Relaxed crystal structures

BaMn2Co4Ge2 (P4/mmm), relaxed in r2SCAN:
{"group": "P4/mmm", "cell": {"a": 4.104, "c": 8.934}, "sites": [["Ba", "1d", 0.5, 0.5, 0.5], ["Mn", "1a", 0, 0, 0], ["Mn", "1c", 0.5, 0.5, 0], ["Co", "4i", 0, 0.5, 0.1584], ["Ge", "2g", 0, 0, 0.2872]]}

BaMn2Co4As4 (I4/mmm), relaxed in r2SCAN:
{"group": "I4/mmm", "cell": {"a": 3.899, "c": 23.968}, "sites": [["Ba", "2a", 0, 0, 0], ["Mn", "4e", 0, 0, 0.2934], ["Co", "8g", 0, 0.5, 0.1344], ["As", "4e", 0, 0, 0.4191], ["As", "4e", 0, 0, 0.1884]]}

BaMn3Co8Sn5 (P4/mmm), relaxed in r2SCAN:
{"group": "P4/mmm", "cell": {"a": 4.253, "c": 15.24}, "sites": [["Ba", "1d", 0.5, 0.5, 0.5], ["Sn", "1a", 0, 0, 0], ["Mn", "1c", 0.5, 0.5, 0], ["Co", "4i", 0, 0.5, 0.0961], ["Mn", "2g", 0, 0, 0.1909], ["Sn", "2h", 0.5, 0.5, 0.1949], ["Co", "4i", 0, 0.5, 0.287], ["Sn", "2g", 0, 0, 0.3773]]}

BaMn3Co8Si3P2 (P4/mmm), relaxed in r2SCAN:
{"group": "P4/mmm", "cell": {"a": 3.922, "c": 14.488}, "sites": [["Ba", "1d", 0.5, 0.5, 0.5], ["Si", "1a", 0, 0, 0], ["Mn", "1c", 0.5, 0.5, 0], ["Co", "4i", 0, 0.5, 0.0973], ["Mn", "2g", 0, 0, 0.1927], ["Si", "2h", 0.5, 0.5, 0.196], ["Co", "4i", 0, 0.5, 0.2918], ["P", "2g", 0, 0, 0.3667]]}

BaMn3Co8Ge3As2 (P4/mmm), relaxed in r2SCAN:
{"group": "P4/mmm", "cell": {"a": 4.017, "c": 14.757}, "sites": [["Ba", "1d", 0.5, 0.5, 0.5], ["Ge", "1a", 0, 0, 0], ["Mn", "1c", 0.5, 0.5, 0], ["Co", "4i", 0, 0.5, 0.0966], ["Mn", "2g", 0, 0, 0.1912], ["Ge", "2h", 0.5, 0.5, 0.1947], ["Co", "4i", 0, 0.5, 0.2886], ["As", "2g", 0, 0, 0.3714]]}

BaMn3Co8Sn3As2 (P4/mmm), relaxed in r2SCAN:
{"group": "P4/mmm", "cell": {"a": 4.178, "c": 14.972}, "sites": [["Ba", "1d", 0.5, 0.5, 0.5], ["Sn", "1a", 0, 0, 0], ["Mn", "1c", 0.5, 0.5, 0], ["Co", "4i", 0, 0.5, 0.1008], ["Mn", "2g", 0, 0, 0.1982], ["Sn", "2h", 0.5, 0.5, 0.2017], ["Co", "4i", 0, 0.5, 0.3021], ["As", "2g", 0, 0, 0.3752]]}

BaMn3Co8Sn3Sb2 (P4/mmm), relaxed in r2SCAN:
{"group": "P4/mmm", "cell": {"a": 4.236, "c": 15.441}, "sites": [["Ba", "1d", 0.5, 0.5, 0.5], ["Sn", "1a", 0, 0, 0], ["Mn", "1c", 0.5, 0.5, 0], ["Co", "4i", 0, 0.5, 0.0958], ["Mn", "2g", 0, 0, 0.1892], ["Sn", "2h", 0.5, 0.5, 0.1924], ["Co", "4i", 0, 0.5, 0.2857], ["Sb", "2g", 0, 0, 0.3735]]}

BaMn3Co8Ge3As2 (P4/nmm), relaxed in r2SCAN:
{"group": "P4/nmm", "origin": 2, "cell": {"a": 4.04, "c": 30.03}, "sites": [["Mn", "2a", 0.75, 0.25, 0], ["As", "2c", 0.25, 0.25, 0.0505], ["Ba", "2c", 0.25, 0.25, 0.8853], ["As", "2c", 0.25, 0.25, 0.1779], ["Co", "4f", 0.75, 0.25, 0.2181], ["Mn", "2c", 0.25, 0.25, 0.2661], ["Ge", "2c", 0.25, 0.25, 0.7369], ["Co", "4f", 0.75, 0.25, 0.3133], ["Ge", "2c", 0.25, 0.25, 0.359], ["Co", "2c", 0.25, 0.25, 0.6413], ["Co", "4f", 0.75, 0.25, 0.4045], ["Mn", "2c", 0.25, 0.25, 0.4526], ["Ge", "2c", 0.25, 0.25, 0.5465], ["Co", "2b", 0.75, 0.25, 0.5]]}

BaMn3Co8Ge3As2 (P-4m2), relaxed in r2SCAN:
{"group": "P-4m2", "cell": {"a": 4.052, "c": 15.132}, "sites": [["Ba", "1c", 0.5, 0.5, 0.5], ["Ge", "1a", 0, 0, 0], ["Mn", "1b", 0.5, 0.5, 0], ["Co", "2g", 0, 0.5, 0.0958], ["Co", "2g", 0, 0.5, 0.9048], ["Co", "2e", 0, 0, 0.1903], ["Ge", "2f", 0.5, 0.5, 0.1841], ["Mn", "2g", 0, 0.5, 0.2892], ["Co", "2g", 0, 0.5, 0.7236], ["As", "2e", 0, 0, 0.3777]]}
